Relaxed surfaces of FeNb4S8 (P63/mmc)

Miller indices refer to the conventional cell with roughly a = 6.7 Å, c = 12.1 Å. A slab's termination, or an adsorbate's site, needn't be the most stable one. Unless it was free, the lattice is the bulk crystal's, which may come from another functional.

A (0001) slab with H added as an adsorbate (Fe4HNb16S32), relaxed in RPBE with the first 35 atoms held:
53
Lattice="6.7402 0 0 0 11.6947 0 0 0 27.2519" pbc="T T F"
Fe 3.37 5.87 6.588
S 0 7.815 7.649
S 3.37 7.883 7.646
S 0 1.944 7.709
S 3.37 1.943 7.674
S 1.663 4.851 7.659
S 5.077 4.851 7.659
S 1.686 10.731 7.713
S 5.054 10.731 7.713
Nb 0 0.006 9.249
Nb 0 5.926 9.25
Nb 3.37 0.044 9.271
Nb 1.715 2.887 9.268
Nb 5.026 2.887 9.268
Nb 3.37 5.874 9.273
Nb 1.631 8.765 9.258
Nb 5.109 8.765 9.258
S 0 1.953 10.846
S 3.37 1.957 10.841
S 1.689 4.885 10.808
S 5.052 4.885 10.808
S 0 7.799 10.837
S 3.37 7.818 10.817
S 1.674 10.723 10.837
S 5.066 10.723 10.837
Fe 3.37 5.85 12.388
Fe 0 11.692 12.364
S 1.681 0.962 13.945
S 5.059 0.962 13.945
S 0 3.891 13.911
S 3.37 3.895 13.906
S 1.696 6.819 13.915
S 5.045 6.819 13.915
S 0 9.724 13.935
S 3.37 9.743 13.915
Nb 1.658 2.969 15.489
Nb 5.081 2.958 15.485
Nb 0.066 5.776 15.469
Nb 3.308 5.804 15.487
Nb 1.731 8.767 15.495
Nb 5.007 8.838 15.481
Nb 3.373 11.622 15.506
Nb 6.738 11.67 15.482
S 5.059 6.801 16.932
S 1.705 1.004 17.086
S 5.034 1.005 17.095
S 0.002 3.898 17.086
S 3.373 3.897 17.055
S 1.691 6.808 17.063
S 0.006 9.667 17.114
S 3.368 9.733 17.107
Fe 0.001 11.692 18.17
H 5.043 6.791 18.293

A (0001) slab with H added as an adsorbate (Fe4HNb16S32, net moment 0.2 μB), relaxed in RPBE with the first 35 atoms held:
53
Lattice="6.7402 0 0 0 11.6947 0 0 0 27.2519" pbc="T T F"
Fe 3.37 5.87 6.588
S 0 7.815 7.649
S 3.37 7.883 7.646
S 0 1.944 7.709
S 3.37 1.943 7.674
S 1.663 4.851 7.659
S 5.077 4.851 7.659
S 1.686 10.731 7.713
S 5.054 10.731 7.713
Nb 0 0.006 9.249
Nb 0 5.926 9.25
Nb 3.37 0.044 9.271
Nb 1.715 2.887 9.268
Nb 5.026 2.887 9.268
Nb 3.37 5.874 9.273
Nb 1.631 8.765 9.258
Nb 5.109 8.765 9.258
S 0 1.953 10.846
S 3.37 1.957 10.841
S 1.689 4.885 10.808
S 5.052 4.885 10.808
S 0 7.799 10.837
S 3.37 7.818 10.817
S 1.674 10.723 10.837
S 5.066 10.723 10.837
Fe 3.37 5.85 12.388
Fe 0 11.692 12.364
S 1.681 0.962 13.945
S 5.059 0.962 13.945
S 0 3.891 13.911
S 3.37 3.895 13.906
S 1.696 6.819 13.915
S 5.045 6.819 13.915
S 0 9.724 13.935
S 3.37 9.743 13.915
Nb 1.65 2.951 15.49
Nb 5.09 2.951 15.49
Nb 0 5.802 15.483
Nb 3.37 5.84 15.506
Nb 1.738 8.786 15.498
Nb 5.002 8.786 15.498
Nb 3.37 11.614 15.507
Nb 0 11.672 15.494
S 3.37 3.893 17.041
S 1.682 6.815 17.039
S 5.058 6.815 17.039
S 1.681 0.968 17.08
S 5.059 0.969 17.081
S 0 3.907 17.078
S 0 9.713 17.088
S 3.37 9.726 17.102
Fe 0 11.676 18.408
H 0.011 0.137 19.998

A (0001) slab with OH added as an adsorbate (Fe4HNb16OS32, net moment 0.3 μB), relaxed in RPBE with the first 35 atoms held:
54
Lattice="6.7402 0 0 0 11.6947 0 0 0 27.2519" pbc="T T F"
Fe 3.37 5.87 6.588
S 0 7.815 7.649
S 3.37 7.883 7.646
S 0 1.944 7.709
S 3.37 1.943 7.674
S 1.663 4.851 7.659
S 5.077 4.851 7.659
S 1.686 10.731 7.713
S 5.054 10.731 7.713
Nb 0 0.006 9.249
Nb 0 5.926 9.25
Nb 3.37 0.044 9.271
Nb 1.715 2.887 9.268
Nb 5.026 2.887 9.268
Nb 3.37 5.874 9.273
Nb 1.631 8.765 9.258
Nb 5.109 8.765 9.258
S 0 1.953 10.846
S 3.37 1.957 10.841
S 1.689 4.885 10.808
S 5.052 4.885 10.808
S 0 7.799 10.837
S 3.37 7.818 10.817
S 1.674 10.723 10.837
S 5.066 10.723 10.837
Fe 3.37 5.85 12.388
Fe 0 11.692 12.364
S 1.681 0.962 13.945
S 5.059 0.962 13.945
S 0 3.891 13.911
S 3.37 3.895 13.906
S 1.696 6.819 13.915
S 5.045 6.819 13.915
S 0 9.724 13.935
S 3.37 9.743 13.915
Nb 1.649 2.954 15.487
Nb 5.094 2.953 15.488
Nb 3.37 5.84 15.506
Nb 6.739 5.802 15.483
Nb 1.737 8.788 15.496
Nb 5.001 8.784 15.495
Nb 3.37 11.613 15.503
Nb 0.003 11.676 15.498
S 3.371 3.894 17.04
S 1.68 6.818 17.037
S 5.059 6.818 17.038
S 1.7 0.981 17.08
S 5.056 0.964 17.074
S 6.74 3.907 17.079
S 3.369 9.725 17.101
S 6.733 9.717 17.083
Fe 0.013 11.684 18.412
O 6.588 11.667 20.204
H 5.804 11.323 20.66
